Relaxed structures from a DFT study of Tc on Ga's site in InGaZnO4 (P2/m)

They can include metastable forms and reference structures, such as a clean host or a free molecule. Learned potentials proposed many of the starting structures, and made any amorphous part.

A periodic cell (Ga23In24O96TcZn24, charge +1, net moment 3 μB), relaxed in HSE06:
168
Lattice="-6.6269 -7.6318 8.5523 -6.6422 7.5823 -8.6074 -3.3892 -9.5682 -8.6349" pbc="T T T"
O -9.876 -2.057 -14.906
O -13.341 -5.805 -12.829
O -6.695 -5.785 -12.79
O -8.34 -2.943 -12.767
O -10 -5.781 -12.673
O -11.643 -2.929 -12.681
O -8.324 2.806 -12.661
In -11.68 -4.852 -11.679
In -8.349 -4.844 -11.659
In -6.685 -1.963 -11.655
In -10.011 -2.009 -11.628
In -8.329 0.901 -11.648
O -11.721 -6.771 -10.686
O -6.706 -3.885 -10.665
O -8.378 -1.017 -10.681
O -8.349 -6.741 -10.549
O -10.014 -3.901 -10.547
Ga -13.355 -9.623 -8.653
Zn -11.69 -6.747 -8.703
Zn -5.075 -6.67 -8.733
Zn -6.697 -3.842 -8.682
Zn -8.345 -1 -8.683
Ga -6.698 -9.579 -8.619
Ga -8.374 -6.729 -8.61
Ga -10.025 -3.887 -8.601
Ga -5.033 -0.996 -8.601
Ga -6.674 1.851 -8.593
Ga -8.316 4.698 -8.594
O -13.441 -7.73 -8.399
O -6.744 -7.693 -8.383
O -8.406 -4.849 -8.409
O -10.057 -2.002 -8.432
O -6.705 3.732 -8.394
O -9.975 -7.653 -8.315
O -11.629 -4.811 -8.314
O -4.986 -4.761 -8.304
O -6.636 -1.907 -8.307
O -8.277 0.935 -8.304
O -13.358 -9.648 -6.481
O -8.408 -6.733 -6.458
O -10.053 -3.89 -6.465
O -11.69 -1.047 -6.473
O -6.708 -9.587 -6.446
O -9.94 -9.549 -6.368
O -15.09 -6.799 -6.392
O -11.621 -6.706 -6.368
O -13.267 -3.853 -6.367
O -3.411 -3.836 -6.431
O -5.054 -1.006 -6.437
O -6.696 1.834 -6.437
O -8.336 4.671 -6.431
O -5.01 -6.544 -6.301
O -6.64 -3.773 -6.337
O -8.275 -0.953 -6.342
O -9.91 1.886 -6.339
O -4.901 4.721 -6.299
Ga -8.322 -10.514 -6.17
Ga -10.001 -7.669 -6.163
Tc -3.441 -7.701 -6.155
Ga -11.65 -4.82 -6.163
Ga -14.898 -10.63 -6.145
Zn -11.641 -10.552 -6.093
Zn -5.043 -10.571 -6.052
Zn -13.312 -7.721 -6.092
Zn -6.726 -7.648 -6.061
Zn -8.342 -4.794 -6.065
Ga -5.028 -4.683 -6.094
Zn -9.983 -1.954 -6.065
Ga -6.662 -1.901 -6.124
Ga -8.297 0.923 -6.134
Zn -3.346 -1.902 -6.035
Zn -4.991 0.925 -6.036
Zn -6.631 3.759 -6.025
O -8.339 -10.519 -4.227
O -10.003 -7.673 -4.224
O -3.432 -7.693 -4.194
O -11.65 -4.822 -4.225
O -5.017 -4.766 -4.163
O -13.292 -1.97 -4.224
O -6.657 -1.924 -4.183
O -8.297 0.914 -4.191
O -9.991 -13.377 -4.13
O -11.635 -10.526 -4.108
O -13.308 -7.675 -4.114
O -6.65 -7.639 -4.085
O -8.3 -4.786 -4.084
O -9.945 -1.936 -4.083
O -11.593 0.904 -4.102
O -3.32 -1.91 -4.049
O -4.964 0.94 -4.048
In -11.661 -12.444 -3.121
In -8.35 -12.426 -3.136
In -9.996 -9.575 -3.102
In -6.682 -9.568 -3.087
In -11.651 -6.724 -3.107
In -8.338 -6.707 -3.094
In -13.295 -3.871 -3.106
In -9.979 -3.857 -3.091
In -6.668 -3.827 -3.057
In -11.62 -1.008 -3.098
In -8.306 -0.986 -3.064
In -1.671 -0.969 -3.058
In -9.951 1.855 -3.103
In -3.317 1.883 -3.054
In -5.045 -6.685 -3.028
In -3.346 -3.825 -3.043
In -4.989 -0.972 -3.049
In -6.638 1.872 -3.044
O -11.674 -14.373 -2.133
O -6.72 -11.496 -2.09
O -8.354 -8.625 -2.101
O -10.008 -5.775 -2.101
O -3.373 -5.764 -2.072
O -11.652 -2.922 -2.1
O -6.661 -0.04 -2.051
O -8.375 -14.353 -2.013
O -9.983 -11.491 -1.99
O -11.651 -8.626 -1.994
O -5.024 -8.608 -1.953
O -13.297 -5.773 -1.989
O -8.315 -2.889 -1.954
O -5.017 -2.884 -2.049
O -9.96 -0.027 -1.955
O -6.68 -5.739 -1.947
O -1.672 -2.867 -1.928
O -3.305 -0.008 -1.918
Zn -13.247 -0.112 -0.156
Ga -8.376 -14.35 -0.13
Ga -10.015 -11.482 -0.052
Zn -6.693 -11.481 -0.105
Zn -8.33 -8.616 -0.115
Zn -9.975 -5.766 -0.116
Zn -3.343 -5.738 -0.077
Zn -11.61 -2.928 -0.115
Zn -4.982 -2.871 -0.068
Zn -6.628 -0.025 -0.068
Ga -5.031 -8.617 -0.006
Ga -6.674 -5.751 -0.005
Ga -8.317 -2.899 -0.012
O -10.048 -9.604 0.147
O -8.418 -12.502 0.2
O -11.691 -6.749 0.153
O -5.062 -6.73 0.18
O -6.701 -3.867 0.195
O -8.351 -1.015 0.188
O -1.698 -0.995 0.242
O -9.982 -15.284 0.313
O -6.631 -9.545 0.283
O -8.269 -6.682 0.289
O -9.906 -3.834 0.283
O -3.276 -3.8 0.309
O -11.551 -0.989 0.278
O -4.906 -0.928 0.331
O -6.688 -5.767 2.145
O -8.335 -2.914 2.146
O -8.253 -8.576 2.241
O -9.898 -5.732 2.247
O -4.901 -2.83 2.269
Ga -6.647 -9.551 2.44
Ga -8.286 -6.697 2.43
Zn -8.348 -12.387 2.519
Zn -4.982 -6.692 2.519
Ga -9.914 -3.863 2.451
Zn -6.622 -3.825 2.517
Ga -3.302 -3.819 2.467
O -8.298 -6.702 4.377
In -6.636 -5.739 5.457
O -6.652 -7.64 6.498

A periodic cell (Ga23In24O96TcZn24, charge +1, net moment 3 μB), relaxed in HSE06:
168
Lattice="-6.6269 -7.6318 8.5523 -6.6422 7.5823 -8.6074 -3.3892 -9.5682 -8.6349" pbc="T T T"
O -9.876 -2.057 -14.908
O -13.341 -5.805 -12.831
O -6.695 -5.784 -12.792
O -8.34 -2.943 -12.77
O -10 -5.781 -12.675
O -11.643 -2.929 -12.684
O -8.324 2.807 -12.663
In -11.68 -4.852 -11.681
In -8.349 -4.843 -11.661
In -6.685 -1.963 -11.657
In -10.012 -2.009 -11.63
In -8.329 0.902 -11.65
O -11.721 -6.77 -10.688
O -6.706 -3.884 -10.667
O -8.379 -1.016 -10.683
O -8.349 -6.741 -10.551
O -10.014 -3.9 -10.549
Zn -11.69 -6.746 -8.705
Zn -5.075 -6.669 -8.735
Zn -6.697 -3.841 -8.684
Zn -8.345 -1 -8.686
Ga -6.698 -9.579 -8.622
Ga -8.374 -6.729 -8.612
Ga -10.025 -3.886 -8.603
Ga -5.033 -0.996 -8.603
Ga -6.674 1.852 -8.596
Ga -8.316 4.698 -8.596
O -13.441 -7.729 -8.401
O -6.744 -7.692 -8.386
O -8.406 -4.848 -8.411
O -10.057 -2.001 -8.435
O -6.706 3.733 -8.396
O -9.975 -7.653 -8.317
O -11.629 -4.81 -8.316
O -4.986 -4.761 -8.307
O -6.636 -1.906 -8.309
O -8.277 0.936 -8.306
O -13.358 -9.647 -6.483
O -8.408 -6.733 -6.46
O -10.053 -3.889 -6.467
O -11.69 -1.047 -6.475
O -6.708 -9.586 -6.448
O -9.94 -9.549 -6.371
O -15.09 -6.798 -6.393
O -11.621 -6.705 -6.37
O -13.267 -3.853 -6.369
O -3.411 -3.835 -6.433
O -5.054 -1.005 -6.439
O -6.696 1.835 -6.439
O -8.336 4.671 -6.433
O -5.01 -6.543 -6.303
O -6.64 -3.773 -6.339
O -8.275 -0.953 -6.344
O -9.91 1.887 -6.341
O -4.901 4.721 -6.302
Ga -8.322 -10.513 -6.172
Ga -10.001 -7.668 -6.165
Tc -3.44 -7.701 -6.157
Ga -11.65 -4.819 -6.165
Ga -14.898 -10.63 -6.148
Zn -11.641 -10.552 -6.095
Zn -5.043 -10.57 -6.054
Zn -13.312 -7.72 -6.094
Zn -6.726 -7.648 -6.063
Zn -8.342 -4.794 -6.068
Ga -5.028 -4.683 -6.096
Zn -9.983 -1.953 -6.068
Ga -6.662 -1.9 -6.126
Ga -8.297 0.923 -6.136
Zn -3.346 -1.902 -6.037
Zn -4.991 0.926 -6.038
Zn -6.631 3.759 -6.027
O -8.339 -10.518 -4.23
O -10.003 -7.672 -4.227
O -3.432 -7.692 -4.196
O -11.65 -4.822 -4.227
O -5.017 -4.766 -4.166
O -13.292 -1.969 -4.226
O -6.657 -1.924 -4.185
O -8.297 0.915 -4.193
O -9.991 -13.376 -4.132
O -11.635 -10.526 -4.11
O -13.308 -7.675 -4.116
O -6.65 -7.638 -4.087
O -8.3 -4.786 -4.086
O -9.945 -1.936 -4.085
O -3.32 -1.91 -4.051
O -11.593 0.905 -4.104
O -4.964 0.941 -4.05
In -11.661 -12.443 -3.123
In -8.35 -12.426 -3.139
In -9.996 -9.575 -3.104
In -6.682 -9.567 -3.089
In -11.651 -6.724 -3.11
In -8.338 -6.706 -3.097
In -13.295 -3.87 -3.108
In -9.979 -3.857 -3.093
In -6.669 -3.826 -3.059
In -11.62 -1.008 -3.1
In -8.306 -0.985 -3.066
In -4.989 -0.972 -3.052
In -1.671 -0.969 -3.06
In -9.951 1.855 -3.106
In -3.317 1.883 -3.056
In -5.045 -6.685 -3.03
In -3.346 -3.824 -3.045
In -6.638 1.873 -3.046
O -11.674 -14.373 -2.135
O -6.72 -11.495 -2.092
O -8.354 -8.625 -2.103
O -10.008 -5.774 -2.103
O -3.373 -5.764 -2.074
O -11.652 -2.921 -2.102
O -5.017 -2.884 -2.051
O -6.662 -0.04 -2.053
O -8.375 -14.352 -2.016
O -9.983 -11.49 -1.992
O -11.651 -8.625 -1.996
O -5.024 -8.608 -1.955
O -13.298 -5.773 -1.991
O -8.315 -2.888 -1.956
O -9.961 -0.026 -1.957
O -6.68 -5.739 -1.95
O -1.672 -2.866 -1.93
O -3.305 -0.008 -1.921
Zn -13.247 -0.111 -0.159
Ga -8.376 -14.349 -0.132
Ga -10.016 -11.481 -0.054
Zn -6.693 -11.48 -0.107
Zn -8.33 -8.615 -0.117
Zn -9.975 -5.765 -0.118
Zn -3.343 -5.737 -0.079
Zn -11.61 -2.927 -0.117
Zn -4.982 -2.87 -0.07
Zn -6.628 -0.025 -0.07
Ga -5.031 -8.616 -0.008
Ga -6.674 -5.75 -0.007
Ga -8.317 -2.898 -0.014
Ga -9.966 -0.054 -0.02
O -10.048 -9.603 0.144
O -8.418 -12.502 0.198
O -11.691 -6.749 0.151
O -5.062 -6.729 0.177
O -6.701 -3.866 0.193
O -8.351 -1.014 0.186
O -1.698 -0.994 0.24
O -9.982 -15.284 0.311
O -6.631 -9.544 0.281
O -8.269 -6.681 0.286
O -9.906 -3.834 0.281
O -3.277 -3.8 0.307
O -11.551 -0.989 0.276
O -4.907 -0.928 0.329
O -6.688 -5.767 2.143
O -8.335 -2.914 2.143
O -8.253 -8.575 2.239
O -9.898 -5.732 2.245
O -4.901 -2.83 2.267
Ga -6.647 -9.55 2.438
Ga -8.286 -6.697 2.428
Ga -9.914 -3.862 2.449
Zn -8.348 -12.386 2.517
Zn -4.982 -6.692 2.517
Zn -6.622 -3.824 2.515
Ga -3.302 -3.818 2.465
O -8.299 -6.701 4.375
In -6.636 -5.738 5.455
O -6.652 -7.639 6.495
